Relaxed structures from a DFT study of an N vacancy near the interface of pseudomorphic Al0.25Ga0.75N on GaN(0001)

They can include metastable forms and reference structures, such as a clean host or a free molecule. Learned potentials proposed many of the starting structures, and made any amorphous part.

A periodic cell (Al20Ga140N159, charge -1), relaxed in r2SCAN:
319
Lattice="12.7344 0 0 0 11.0283 0 0 0 25.7721" pbc="T T T"
N 0.013 1.831 0.716
N 3.197 1.829 0.657
N 6.376 1.832 0.707
N 9.562 1.828 0.667
N 1.601 4.585 0.712
N 4.788 4.583 0.701
N 7.963 4.582 0.707
N 11.154 4.584 0.718
N 0.01 7.343 0.671
N 3.194 7.346 0.711
N 6.376 7.341 0.67
N 9.56 7.339 0.722
N 1.604 10.1 0.713
N 4.782 10.105 0.707
N 7.971 10.098 0.709
N 11.155 10.098 0.725
Ga 1.61 0.914 1.331
Ga 4.78 0.915 1.331
Ga 7.973 0.912 1.327
Ga 11.147 0.914 1.335
Ga 0.01 3.668 1.347
Ga 3.195 3.661 1.326
Ga 6.374 3.666 1.343
Ga 9.557 3.66 1.331
Ga 1.597 6.428 1.333
Ga 4.789 6.425 1.329
Ga 7.961 6.423 1.334
Ga 11.158 6.426 1.339
Ga 0.012 9.175 1.339
Ga 3.195 9.184 1.343
Ga 6.376 9.178 1.326
Ga 9.558 9.18 1.344
N 1.598 0.917 3.291
N 4.777 0.917 3.29
N 7.963 0.916 3.289
N 11.144 0.917 3.294
N 0.004 3.672 3.301
N 3.187 3.67 3.288
N 6.37 3.672 3.298
N 9.553 3.67 3.291
N 1.593 6.43 3.292
N 4.779 6.429 3.289
N 7.96 6.429 3.293
N 11.149 6.43 3.297
N 0.005 9.184 3.297
N 3.187 9.187 3.298
N 6.37 9.184 3.288
N 9.554 9.186 3.3
Ga 0.003 1.833 3.928
Ga 3.187 1.835 3.93
Ga 6.37 1.833 3.926
Ga 9.553 1.835 3.93
Ga 1.596 4.592 3.927
Ga 4.777 4.592 3.926
Ga 7.962 4.592 3.928
Ga 11.144 4.591 3.929
Ga 0.003 7.348 3.935
Ga 3.187 7.348 3.926
Ga 6.369 7.349 3.928
Ga 9.553 7.348 3.928
Ga 1.595 10.107 3.928
Ga 4.78 10.107 3.925
Ga 7.96 10.106 3.925
Ga 11.146 10.106 3.928
N 3.18 1.84 5.885
N 6.364 1.84 5.883
N 9.547 1.839 5.885
N 12.73 1.839 5.885
N 1.588 4.597 5.883
N 4.772 4.598 5.883
N 7.956 4.597 5.884
N 11.139 4.597 5.885
N 3.18 7.354 5.883
N 6.364 7.354 5.883
N 9.548 7.354 5.885
N 12.731 7.354 5.889
N 1.588 10.111 5.885
N 4.772 10.111 5.882
N 7.956 10.111 5.882
N 11.14 10.111 5.885
Ga 1.586 0.921 6.522
Ga 4.772 0.921 6.52
Ga 7.955 0.921 6.521
Ga 11.138 0.92 6.523
Ga 3.179 3.679 6.52
Ga 6.363 3.679 6.521
Ga 9.547 3.678 6.522
Ga 12.73 3.678 6.523
Ga 1.588 6.435 6.523
Ga 4.772 6.437 6.52
Ga 7.956 6.436 6.522
Ga 11.138 6.435 6.525
Ga 3.18 9.192 6.521
Ga 6.364 9.193 6.52
Ga 9.547 9.193 6.523
Ga 12.73 9.193 6.525
N 1.578 0.925 8.475
N 4.764 0.925 8.473
N 7.949 0.926 8.474
N 11.132 0.924 8.477
N 3.172 3.685 8.472
N 6.358 3.685 8.476
N 9.542 3.683 8.474
N 12.723 3.682 8.479
N 1.582 6.44 8.477
N 4.766 6.444 8.473
N 7.951 6.443 8.476
N 11.132 6.44 8.479
N 3.173 9.197 8.476
N 6.359 9.198 8.472
N 9.542 9.198 8.479
N 12.723 9.197 8.479
Ga 3.17 1.846 9.108
Ga 6.356 1.845 9.113
Ga 9.54 1.845 9.115
Ga 12.721 1.843 9.12
Ga 1.581 4.603 9.117
Ga 4.762 4.607 9.111
Ga 7.953 4.605 9.114
Ga 11.13 4.603 9.121
Ga 3.173 7.359 9.117
Ga 6.359 7.362 9.116
Ga 9.541 7.361 9.123
Ga 12.723 7.359 9.118
Ga 1.58 10.117 9.117
Ga 4.768 10.114 9.113
Ga 7.948 10.117 9.117
Ga 11.132 10.118 9.124
N 9.533 1.85 11.063
N 12.712 1.846 11.073
N 3.16 1.852 11.055
N 6.348 1.85 11.063
N 1.574 4.609 11.069
N 4.752 4.616 11.06
N 7.953 4.613 11.064
N 11.122 4.607 11.074
N 3.167 7.362 11.069
N 6.355 7.369 11.065
N 9.537 7.366 11.077
N 12.718 7.363 11.068
N 1.573 10.121 11.07
N 4.765 10.116 11.063
N 7.942 10.124 11.068
N 11.127 10.123 11.079
Ga 1.572 0.931 11.712
Ga 4.748 0.928 11.696
Ga 7.942 0.933 11.713
Ga 11.117 0.933 11.726
Ga 3.167 3.688 11.707
Ga 6.351 3.7 11.683
Ga 9.533 3.682 11.722
Ga 12.715 3.688 11.707
Ga 1.575 6.446 11.716
Ga 7.943 6.449 11.718
Ga 11.127 6.445 11.721
Ga 4.764 6.453 11.714
Ga 3.169 9.203 11.703
Ga 6.358 9.205 11.723
Ga 9.53 9.207 11.719
Ga 12.717 9.2 11.719
N 4.701 0.943 13.639
N 6.345 3.719 13.614
N 3.166 9.206 13.645
N 1.591 0.95 13.665
N 7.954 0.962 13.66
N 11.075 0.953 13.684
N 9.527 3.645 13.679
N 3.162 3.659 13.66
N 12.709 3.69 13.65
N 1.543 6.465 13.671
N 4.793 6.482 13.668
N 7.911 6.471 13.672
N 11.153 6.461 13.677
N 6.362 9.182 13.68
N 9.521 9.216 13.664
N 12.715 9.165 13.674
Ga 6.316 1.873 14.236
Al 9.503 1.843 14.311
Al 3.154 1.854 14.265
Ga 12.704 1.85 14.296
Ga 1.569 4.608 14.292
Ga 4.754 4.623 14.28
Ga 7.939 4.613 14.29
Ga 11.115 4.602 14.306
Ga 3.167 7.371 14.294
Al 6.357 7.382 14.292
Ga 9.531 7.373 14.3
Al 12.715 7.362 14.285
Ga 1.575 10.123 14.294
Ga 4.762 10.125 14.292
Ga 11.122 10.121 14.303
Ga 7.939 10.158 14.342
N 6.24 1.96 16.133
N 9.485 1.826 16.21
N 3.133 1.86 16.152
N 12.7 1.881 16.244
N 1.534 4.59 16.243
N 4.767 4.632 16.228
N 7.913 4.594 16.24
N 3.166 7.411 16.244
N 6.367 7.392 16.184
N 9.537 7.406 16.245
N 12.717 7.356 16.176
N 1.611 10.102 16.246
N 4.74 10.106 16.241
N 11.105 10.097 16.249
N 11.141 4.575 16.259
N 7.982 10.177 16.303
Ga 4.726 0.947 16.818
Ga 3.165 3.688 16.842
Al 6.324 3.723 16.813
Ga 1.57 0.935 16.852
Ga 11.099 0.925 16.86
Ga 9.516 3.648 16.881
Al 12.711 3.679 16.851
Ga 1.576 6.448 16.854
Ga 11.128 6.438 16.864
Ga 4.775 6.479 16.858
Ga 7.945 6.451 16.861
Al 3.183 9.211 16.85
Ga 6.388 9.234 16.902
Al 9.538 9.213 16.875
Ga 12.725 9.188 16.861
Ga 7.791 1.056 16.995
N 0.003 3.661 18.741
N 6.332 3.747 18.7
N 9.636 9.099 18.741
N 3.213 9.202 18.739
N 1.639 0.937 18.805
N 4.719 0.943 18.772
N 11.167 0.906 18.808
N 9.521 3.523 18.838
N 3.181 3.652 18.798
N 1.574 6.45 18.809
N 7.942 6.436 18.815
N 11.19 6.393 18.817
N 4.827 6.5 18.811
N 0.035 9.13 18.814
N 6.468 9.226 18.849
Ga 6.45 1.826 19.161
Ga 0.021 1.833 19.415
Al 3.197 1.847 19.399
Ga 11.129 4.528 19.417
Ga 1.584 4.59 19.409
Ga 4.777 4.625 19.401
Ga 7.948 4.563 19.401
Al 0.007 7.328 19.412
Ga 9.572 7.32 19.424
Ga 3.197 7.375 19.412
Al 6.412 7.401 19.413
Ga 1.624 10.104 19.409
Ga 4.827 10.121 19.401
Ga 11.163 10.073 19.418
Al 9.55 1.644 19.472
Ga 8.214 10.289 19.492
N 6.427 1.846 21.243
N 3.206 1.831 21.29
N 0.015 7.335 21.304
N 6.382 7.335 21.304
N 9.585 1.828 21.352
N 0.023 1.859 21.378
N 1.569 4.564 21.37
N 4.82 4.564 21.361
N 7.943 4.563 21.364
N 11.19 4.553 21.376
N 3.198 7.382 21.373
N 9.574 7.359 21.387
N 1.645 10.08 21.37
N 4.764 10.079 21.365
N 11.132 10.066 21.386
N 8.018 10.026 21.478
Ga 4.822 0.921 21.913
Al 6.389 3.637 21.918
Ga 1.626 0.911 21.968
Ga 7.986 0.884 21.953
Ga 11.164 0.897 21.989
Al 0.014 3.658 21.975
Ga 3.2 3.658 21.961
Ga 9.563 3.654 21.975
Ga 1.603 6.426 21.97
Ga 4.801 6.423 21.964
Ga 7.965 6.419 21.971
Ga 11.168 6.411 21.975
Ga 0.023 9.167 21.973
Al 3.207 9.185 21.968
Ga 6.385 9.162 21.977
Al 9.579 9.153 22.007
N 6.379 3.652 23.832
N 1.646 0.927 23.929
N 4.764 0.933 23.896
N 8.006 0.928 23.931
N 11.129 0.922 23.947
N 3.196 3.625 23.923
N 9.564 3.627 23.939
N 0.015 3.662 23.871
N 1.573 6.441 23.932
N 4.824 6.438 23.927
N 7.935 6.438 23.935
N 11.196 6.435 23.937
N 0.022 9.135 23.936
N 6.371 9.131 23.946
N 3.2 9.18 23.865
N 9.582 9.165 23.9
Ga 0.019 1.829 24.532
Al 3.207 1.825 24.522
Ga 6.384 1.828 24.518
Al 9.562 1.824 24.533
Ga 1.603 4.581 24.527
Ga 4.798 4.575 24.511
Ga 7.961 4.574 24.518
Ga 11.159 4.577 24.533
Al 0.016 7.338 24.541
Ga 3.2 7.346 24.524
Al 6.378 7.338 24.541
Ga 9.566 7.332 24.538
Ga 1.614 10.095 24.528
Ga 4.788 10.104 24.518
Ga 7.976 10.091 24.514
Ga 11.162 10.09 24.543

A periodic cell (Al20Ga140N159, charge -1), relaxed in r2SCAN:
319
Lattice="12.7344 0 0 0 11.0283 0 0 0 25.7721" pbc="T T T"
N 3.176 1.853 0.673
N 6.362 1.855 0.708
N 9.546 1.852 0.665
N 12.73 1.853 0.715
N 1.584 4.608 0.714
N 4.769 4.612 0.721
N 7.955 4.612 0.722
N 11.141 4.609 0.715
N 3.178 7.368 0.712
N 6.363 7.37 0.659
N 9.547 7.372 0.703
N 12.731 7.365 0.665
N 1.589 10.122 0.71
N 4.772 10.118 0.708
N 7.957 10.121 0.707
N 11.134 10.119 0.705
Ga 1.591 0.934 1.335
Ga 4.768 0.934 1.327
Ga 7.958 0.936 1.327
Ga 11.131 0.933 1.329
Ga 3.178 3.684 1.337
Ga 6.362 3.689 1.342
Ga 9.547 3.683 1.333
Ga 12.73 3.689 1.347
Ga 1.582 6.449 1.334
Ga 4.777 6.453 1.333
Ga 7.95 6.455 1.33
Ga 11.142 6.451 1.33
Ga 3.18 9.204 1.342
Ga 6.364 9.198 1.331
Ga 9.546 9.204 1.342
Ga 12.729 9.198 1.329
N 1.59 0.925 3.293
N 4.77 0.925 3.289
N 7.957 0.926 3.288
N 11.137 0.925 3.289
N 3.179 3.68 3.295
N 6.363 3.682 3.298
N 9.548 3.679 3.292
N 12.731 3.682 3.301
N 1.587 6.44 3.292
N 4.775 6.442 3.292
N 7.954 6.442 3.29
N 11.141 6.441 3.29
N 3.18 9.196 3.298
N 6.364 9.194 3.291
N 9.548 9.196 3.297
N 12.731 9.194 3.289
Ga 3.181 1.843 3.93
Ga 6.364 1.842 3.924
Ga 9.547 1.842 3.929
Ga 12.731 1.842 3.928
Ga 1.589 4.601 3.93
Ga 4.772 4.601 3.927
Ga 7.957 4.601 3.924
Ga 11.139 4.601 3.927
Ga 3.181 7.357 3.927
Ga 6.365 7.358 3.931
Ga 9.548 7.357 3.927
Ga 12.731 7.358 3.93
Ga 1.588 10.114 3.927
Ga 4.773 10.116 3.925
Ga 7.955 10.116 3.925
Ga 11.141 10.115 3.926
N -0.001 1.836 5.884
N 3.182 1.836 5.886
N 6.365 1.835 5.882
N 9.549 1.836 5.884
N 1.59 4.593 5.886
N 4.773 4.593 5.883
N 7.958 4.592 5.881
N 11.141 4.593 5.884
N 3.182 7.35 5.883
N 6.365 7.35 5.886
N 9.55 7.349 5.883
N -0.001 7.35 5.885
N 1.59 10.108 5.883
N 4.774 10.107 5.882
N 7.957 10.107 5.882
N 11.142 10.107 5.883
Ga 1.59 0.916 6.523
Ga 4.774 0.917 6.521
Ga 7.957 0.916 6.52
Ga 11.142 0.917 6.521
Ga 3.182 3.673 6.524
Ga 6.366 3.673 6.521
Ga 9.549 3.674 6.521
Ga 12.733 3.673 6.524
Ga 1.591 6.43 6.523
Ga 4.772 6.429 6.521
Ga 7.958 6.428 6.519
Ga 11.142 6.429 6.521
Ga -0.001 9.188 6.521
Ga 3.182 9.188 6.521
Ga 6.365 9.188 6.52
Ga 9.55 9.187 6.52
N 1.592 0.91 8.477
N 4.775 0.91 8.473
N 7.959 0.909 8.473
N 11.143 0.91 8.473
N 0 3.665 8.48
N 3.183 3.665 8.478
N 6.367 3.665 8.476
N 9.55 3.666 8.475
N 1.592 6.422 8.476
N 4.773 6.42 8.474
N 7.959 6.419 8.472
N 11.144 6.42 8.474
N 0.001 9.18 8.474
N 3.182 9.18 8.476
N 6.365 9.18 8.473
N 9.552 9.179 8.475
Ga 0 1.826 9.121
Ga 3.184 1.827 9.119
Ga 6.367 1.826 9.116
Ga 9.551 1.827 9.114
Ga 1.593 4.585 9.119
Ga 4.775 4.582 9.12
Ga 7.96 4.582 9.119
Ga 11.141 4.583 9.119
Ga 0 7.342 9.114
Ga 3.183 7.341 9.116
Ga 6.366 7.338 9.107
Ga 9.551 7.337 9.109
Ga 1.591 10.1 9.118
Ga 4.774 10.102 9.114
Ga 7.958 10.099 9.112
Ga 11.146 10.101 9.113
N 0.002 1.817 11.075
N 3.187 1.82 11.07
N 6.369 1.816 11.067
N 9.552 1.819 11.062
N 1.596 4.579 11.073
N 4.776 4.574 11.073
N 7.962 4.572 11.073
N 11.14 4.574 11.073
N 0.002 7.335 11.063
N 3.185 7.333 11.069
N 6.367 7.327 11.053
N 9.553 7.324 11.058
N 1.591 10.096 11.071
N 4.774 10.099 11.064
N 7.958 10.089 11.063
N 11.152 10.098 11.063
Ga 1.596 0.904 11.722
Ga 4.78 0.905 11.724
Ga 7.961 0.9 11.711
Ga 11.139 0.904 11.72
Ga 6.369 3.65 11.715
Ga 9.551 3.649 11.723
Ga 0.002 3.657 11.708
Ga 3.185 3.655 11.72
Ga 1.592 6.417 11.716
Ga 4.777 6.413 11.711
Ga 7.958 6.412 11.706
Ga 11.147 6.413 11.711
Ga 0.002 9.172 11.713
Ga 3.185 9.175 11.704
Ga 6.36 9.165 11.695
Ga 9.56 9.166 11.681
N 6.348 9.117 13.638
N 3.185 9.172 13.646
N 9.574 9.152 13.612
N 1.628 0.92 13.68
N 4.758 0.921 13.681
N 7.994 0.898 13.66
N 11.107 0.919 13.678
N 3.184 3.615 13.675
N 6.371 3.636 13.66
N 9.55 3.604 13.681
N 0.004 3.651 13.652
N 1.564 6.43 13.671
N 4.803 6.421 13.664
N 7.929 6.423 13.659
N 11.181 6.421 13.664
N 0.006 9.134 13.668
Ga 7.962 10.051 14.235
Al 3.196 1.815 14.296
Ga 6.396 1.796 14.34
Al 9.533 1.798 14.308
Ga 12.732 1.815 14.307
Ga 1.594 4.574 14.297
Ga 4.78 4.565 14.296
Ga 7.959 4.569 14.297
Ga 11.143 4.566 14.294
Al 0.002 7.331 14.278
Ga 3.188 7.333 14.293
Al 6.365 7.322 14.267
Ga 9.555 7.322 14.278
Ga 1.596 10.09 14.296
Ga 4.779 10.092 14.293
Ga 11.144 10.088 14.287
N 7.997 9.943 16.132
N 3.204 1.817 16.189
N 9.514 1.788 16.207
N 4.809 4.546 16.241
N 11.174 4.543 16.243
N 7.929 4.555 16.242
N 0.003 7.337 16.169
N 6.358 7.303 16.153
N 9.567 7.334 16.225
N 3.187 7.376 16.246
N 1.627 10.079 16.247
N 4.75 10.082 16.241
N 11.116 10.075 16.236
N 6.431 1.819 16.301
N 12.729 1.85 16.262
N 1.562 4.561 16.25
Ga 7.954 6.413 16.846
Ga 6.363 9.138 16.819
Al 9.566 9.135 16.812
Ga 1.607 0.912 16.864
Ga 4.814 0.915 16.903
Ga 11.109 0.908 16.879
Al 6.378 3.647 16.87
Ga 9.54 3.636 16.855
Al 0 3.656 16.854
Ga 3.189 3.652 16.862
Ga 1.589 6.427 16.854
Ga 4.782 6.408 16.856
Ga 11.156 6.405 16.852
Ga 0.002 9.174 16.852
Al 3.193 9.186 16.85
Ga 7.993 0.708 16.99
N 0 3.678 18.743
N 6.33 3.782 18.736
N 9.597 9.139 18.7
N 3.191 9.222 18.739
N 1.629 0.958 18.818
N 4.838 0.987 18.849
N 11.014 0.973 18.835
N 3.178 3.65 18.816
N 9.556 3.697 18.803
N 1.56 6.465 18.81
N 4.793 6.48 18.808
N 7.928 6.473 18.799
N 11.194 6.453 18.805
N 6.352 9.14 18.773
N 0.003 9.175 18.808
Ga 7.987 10.194 19.163
Al 3.23 1.85 19.417
Ga 12.702 1.849 19.415
Ga 1.584 4.598 19.414
Ga 4.763 4.623 19.422
Ga 7.938 4.619 19.412
Ga 11.157 4.605 19.414
Al 0.001 7.371 19.406
Ga 3.184 7.39 19.408
Al 6.367 7.367 19.4
Ga 9.557 7.353 19.404
Ga 1.603 10.126 19.412
Ga 4.801 10.149 19.402
Ga 11.115 10.124 19.398
Al 9.393 1.931 19.469
Ga 6.644 1.963 19.494
N 7.995 10.159 21.244
N 3.172 1.861 21.307
N 9.56 1.87 21.349
N 6.366 7.381 21.293
N 12.732 7.373 21.298
N 12.729 1.895 21.372
N 1.551 4.595 21.375
N 4.793 4.614 21.385
N 7.915 4.605 21.382
N 11.171 4.6 21.377
N 3.175 7.416 21.369
N 9.546 7.414 21.363
N 1.621 10.111 21.373
N 4.738 10.116 21.366
N 11.111 10.113 21.36
N 6.321 1.93 21.479
Ga 6.388 9.233 21.914
Al 9.529 9.234 21.918
Ga 1.593 0.945 21.967
Ga 4.756 0.949 21.978
Ga 11.133 0.942 21.972
Ga 7.941 0.961 21.952
Ga 3.179 3.689 21.976
Al 6.348 3.719 22.006
Ga 9.54 3.703 21.986
Al 12.726 3.695 21.974
Ga 1.582 6.457 21.968
Ga 4.777 6.473 21.97
Ga 7.947 6.465 21.967
Ga 11.143 6.463 21.968
Al 3.185 9.215 21.968
Ga 12.728 9.204 21.964
N 9.537 9.218 23.832
N 1.619 0.959 23.931
N 4.724 0.953 23.948
N 7.989 0.957 23.93
N 11.106 0.956 23.936
N 3.178 3.655 23.938
N 6.36 3.716 23.898
N 9.544 3.662 23.944
N 12.728 3.694 23.87
N 1.552 6.471 23.93
N 4.804 6.481 23.932
N 7.921 6.479 23.929
N 11.172 6.476 23.929
N 3.178 9.21 23.865
N 6.372 9.177 23.897
N 12.728 9.168 23.927
Al 3.176 1.855 24.544
Ga 6.359 1.863 24.513
Al 9.544 1.855 24.531
Ga 12.728 1.858 24.53
Ga 1.582 4.611 24.53
Ga 4.769 4.622 24.538
Ga 7.952 4.623 24.539
Ga 11.141 4.615 24.531
Ga 3.177 7.378 24.527
Al 6.365 7.383 24.525
Ga 9.545 7.387 24.513
Al 12.73 7.371 24.535
Ga 1.59 10.127 24.524
Ga 4.773 10.123 24.518
Ga 7.957 10.131 24.518
Ga 11.127 10.123 24.515

A periodic cell (Al20Ga140N159, net moment 1 μB), relaxed in r2SCAN:
319
Lattice="12.7344 0 0 0 11.0283 0 0 0 25.7721" pbc="T T T"
N 3.178 1.846 0.67
N 6.363 1.848 0.71
N 9.546 1.846 0.665
N 12.729 1.847 0.712
N 1.585 4.601 0.713
N 4.771 4.604 0.716
N 7.954 4.604 0.715
N 11.14 4.602 0.711
N 3.179 7.362 0.711
N 6.364 7.363 0.661
N 9.547 7.364 0.705
N 12.73 7.359 0.665
N 1.589 10.116 0.711
N 4.771 10.114 0.709
N 7.957 10.116 0.708
N 11.135 10.115 0.705
Ga 1.591 0.928 1.338
Ga 4.766 0.928 1.334
Ga 7.959 0.929 1.335
Ga 11.132 0.928 1.335
Ga 3.178 3.678 1.339
Ga 6.362 3.684 1.348
Ga 9.547 3.677 1.337
Ga 12.729 3.683 1.349
Ga 1.582 6.443 1.337
Ga 4.777 6.446 1.336
Ga 7.95 6.447 1.334
Ga 11.142 6.444 1.334
Ga 3.18 9.197 1.347
Ga 6.364 9.192 1.337
Ga 9.546 9.198 1.347
Ga 12.729 9.191 1.334
N 1.59 0.923 3.293
N 4.77 0.923 3.291
N 7.958 0.923 3.291
N 11.137 0.923 3.291
N 3.18 3.677 3.295
N 6.364 3.679 3.3
N 9.548 3.677 3.293
N 12.731 3.679 3.3
N 1.587 6.437 3.293
N 4.775 6.439 3.292
N 7.954 6.439 3.291
N 11.141 6.438 3.291
N 3.181 9.194 3.299
N 6.365 9.192 3.292
N 9.548 9.194 3.299
N 12.731 9.191 3.291
Ga 3.181 1.841 3.934
Ga 6.364 1.84 3.929
Ga 9.548 1.841 3.933
Ga 12.731 1.84 3.93
Ga 1.589 4.598 3.932
Ga 4.772 4.599 3.93
Ga 7.957 4.599 3.929
Ga 11.139 4.599 3.93
Ga 3.181 7.354 3.93
Ga 6.365 7.356 3.934
Ga 9.548 7.354 3.93
Ga 12.731 7.355 3.933
Ga 1.588 10.112 3.93
Ga 4.773 10.113 3.93
Ga 7.956 10.113 3.93
Ga 11.141 10.113 3.93
N 3.182 1.837 5.888
N 6.366 1.837 5.885
N 9.55 1.837 5.887
N 12.733 1.837 5.886
N 1.591 4.594 5.887
N 4.774 4.594 5.886
N 7.958 4.594 5.885
N 11.141 4.594 5.886
N 3.182 7.351 5.886
N 6.366 7.351 5.888
N 9.55 7.35 5.886
N 12.733 7.351 5.887
N 1.59 10.108 5.886
N 4.774 10.108 5.885
N 7.957 10.108 5.886
N 11.142 10.108 5.885
Ga 1.59 0.918 6.524
Ga 4.774 0.918 6.523
Ga 7.957 0.918 6.523
Ga 11.142 0.918 6.523
Ga 3.183 3.675 6.524
Ga 6.366 3.675 6.523
Ga 9.549 3.675 6.523
Ga 12.733 3.674 6.524
Ga 1.591 6.431 6.523
Ga 4.773 6.431 6.523
Ga 7.958 6.431 6.523
Ga 11.141 6.431 6.523
Ga -0.001 9.189 6.523
Ga 3.182 9.189 6.523
Ga 6.366 9.189 6.523
Ga 9.55 9.189 6.522
N 1.592 0.914 8.479
N 4.776 0.914 8.477
N 7.959 0.913 8.478
N 11.143 0.914 8.478
N 0 3.67 8.482
N 3.184 3.67 8.48
N 6.367 3.67 8.48
N 9.55 3.671 8.478
N 1.592 6.427 8.478
N 4.774 6.426 8.478
N 7.959 6.425 8.477
N 11.143 6.426 8.477
N 0.001 9.185 8.477
N 3.184 9.185 8.48
N 6.366 9.185 8.477
N 9.551 9.184 8.479
Ga 0 1.831 9.118
Ga 3.185 1.832 9.116
Ga 6.367 1.831 9.116
Ga 9.551 1.832 9.114
Ga 1.593 4.59 9.117
Ga 4.775 4.589 9.118
Ga 7.96 4.588 9.118
Ga 11.141 4.589 9.117
Ga 0 7.346 9.113
Ga 3.184 7.345 9.115
Ga 6.367 7.345 9.111
Ga 9.551 7.343 9.113
Ga 1.591 10.105 9.116
Ga 4.776 10.106 9.115
Ga 7.958 10.104 9.114
Ga 11.145 10.105 9.114
N 0.002 1.825 11.075
N 3.187 1.828 11.07
N 6.37 1.825 11.072
N 9.552 1.828 11.067
N 1.596 4.587 11.073
N 4.776 4.584 11.075
N 7.962 4.583 11.076
N 11.141 4.584 11.074
N 0.002 7.343 11.066
N 3.185 7.341 11.071
N 6.368 7.34 11.062
N 9.553 7.336 11.067
N 1.592 10.103 11.072
N 4.778 10.105 11.071
N 7.958 10.099 11.07
N 11.149 10.104 11.07
Ga 1.596 0.911 11.715
Ga 4.779 0.912 11.718
Ga 7.962 0.909 11.71
Ga 11.141 0.912 11.715
Ga 0.002 3.666 11.702
Ga 3.185 3.664 11.714
Ga 6.369 3.661 11.709
Ga 9.552 3.661 11.717
Ga 1.592 6.425 11.711
Ga 4.778 6.423 11.71
Ga 7.958 6.423 11.707
Ga 11.147 6.423 11.708
Ga 0.003 9.179 11.71
Ga 3.185 9.182 11.7
Ga 6.365 9.176 11.703
Ga 9.556 9.178 11.69
N 0.003 3.663 13.649
N 3.186 9.18 13.647
N 9.562 9.171 13.633
N 1.628 0.928 13.676
N 4.756 0.929 13.682
N 7.994 0.916 13.668
N 11.111 0.927 13.678
N 3.185 3.627 13.674
N 9.551 3.619 13.68
N 6.371 3.652 13.66
N 1.564 6.44 13.671
N 4.807 6.435 13.668
N 7.929 6.436 13.666
N 11.179 6.435 13.667
N 0.005 9.143 13.669
N 6.361 9.136 13.658
Ga 0.003 1.826 14.292
Al 3.192 1.827 14.284
Ga 6.388 1.813 14.316
Al 9.543 1.816 14.29
Ga 1.595 4.584 14.289
Ga 4.778 4.579 14.29
Ga 7.959 4.582 14.289
Ga 11.145 4.58 14.287
Al 0.003 7.341 14.273
Ga 3.187 7.342 14.287
Al 6.367 7.336 14.268
Ga 9.555 7.335 14.279
Ga 1.596 10.099 14.288
Ga 4.778 10.1 14.287
Ga 7.962 10.081 14.259
Ga 11.146 10.097 14.283
N 3.198 1.828 16.179
N 9.534 1.81 16.198
N 1.563 4.568 16.246
N 4.811 4.559 16.243
N 7.929 4.566 16.243
N 11.174 4.559 16.243
N 0.003 7.343 16.167
N 6.365 7.329 16.16
N 3.187 7.381 16.243
N 9.56 7.361 16.233
N 7.995 10.019 16.195
N 1.627 10.085 16.244
N 4.748 10.087 16.243
N 11.118 10.082 16.238
N 6.413 1.837 16.291
N 0.001 1.861 16.251
Al 0.002 3.666 16.845
Ga 9.545 3.657 16.842
Ga 1.589 6.431 16.848
Ga 4.782 6.422 16.848
Ga 7.955 6.426 16.843
Ga 11.154 6.421 16.845
Ga 0.005 9.176 16.846
Al 3.189 9.187 16.844
Ga 6.362 9.159 16.828
Al 9.565 9.16 16.823
Ga 7.993 0.809 16.933
Ga 1.606 0.916 16.851
Ga 4.791 0.917 16.872
Ga 11.134 0.911 16.854
Ga 3.187 3.661 16.853
Al 6.375 3.662 16.855
N 6.346 3.732 18.736
N 12.732 3.677 18.736
N 3.19 9.208 18.735
N 9.579 9.165 18.713
N 1.629 0.947 18.809
N 4.79 0.966 18.827
N 11.07 0.951 18.814
N 3.18 3.647 18.809
N 9.54 3.655 18.798
N 11.181 6.45 18.802
N 1.56 6.459 18.805
N 4.805 6.473 18.804
N 7.927 6.462 18.8
N 0.004 9.162 18.803
N 6.37 9.164 18.785
Ga 7.988 10.162 19.281
Al 3.202 1.849 19.414
Ga 12.729 1.85 19.412
Al 9.525 1.888 19.434
Ga 1.583 4.598 19.412
Ga 4.766 4.616 19.417
Ga 7.939 4.607 19.413
Ga 11.153 4.598 19.41
Al 0.001 7.359 19.406
Ga 3.183 7.376 19.408
Al 6.371 7.366 19.403
Ga 9.553 7.353 19.407
Ga 1.602 10.115 19.411
Ga 4.783 10.129 19.408
Ga 11.135 10.108 19.403
Ga 6.462 1.904 19.452
N 9.542 1.847 21.304
N 3.174 1.851 21.302
N 6.366 7.371 21.291
N 12.73 7.362 21.295
N 7.992 10.135 21.287
N 6.338 1.905 21.423
N 12.726 1.886 21.367
N 1.551 4.586 21.369
N 4.797 4.598 21.375
N 7.917 4.592 21.371
N 11.167 4.585 21.367
N 3.177 7.404 21.366
N 9.546 7.404 21.362
N 1.621 10.101 21.368
N 4.737 10.105 21.365
N 11.11 10.101 21.359
Ga 6.374 9.21 21.94
Al 9.54 9.213 21.941
Ga 1.592 0.934 21.972
Ga 4.753 0.935 21.981
Ga 7.943 0.943 21.968
Ga 11.133 0.928 21.971
Ga 3.177 3.682 21.976
Al 6.353 3.704 21.992
Ga 9.539 3.688 21.977
Al 12.727 3.686 21.974
Ga 1.581 6.448 21.971
Ga 4.777 6.459 21.972
Ga 7.947 6.454 21.97
Ga 11.143 6.45 21.97
Al 3.181 9.203 21.971
Ga 12.731 9.191 21.969
N 9.539 9.206 23.841
N 1.619 0.95 23.928
N 4.729 0.947 23.938
N 7.988 0.949 23.925
N 11.101 0.949 23.925
N 3.178 3.647 23.932
N 9.544 3.647 23.929
N 6.361 3.697 23.88
N 12.727 3.686 23.865
N 1.552 6.463 23.927
N 4.806 6.469 23.928
N 7.92 6.467 23.926
N 11.171 6.465 23.925
N 3.179 9.201 23.864
N 6.369 9.166 23.906
N 12.728 9.16 23.925
Al 3.176 1.848 24.544
Al 9.544 1.847 24.538
Ga 6.359 1.855 24.527
Ga 12.728 1.852 24.532
Ga 1.582 4.603 24.532
Ga 4.771 4.609 24.537
Ga 7.95 4.608 24.537
Ga 11.141 4.604 24.531
Ga 3.178 7.368 24.531
Al 6.364 7.369 24.532
Ga 9.545 7.373 24.522
Al 12.729 7.362 24.538
Ga 1.59 10.117 24.53
Ga 4.77 10.115 24.527
Ga 7.958 10.12 24.528
Ga 11.13 10.115 24.523
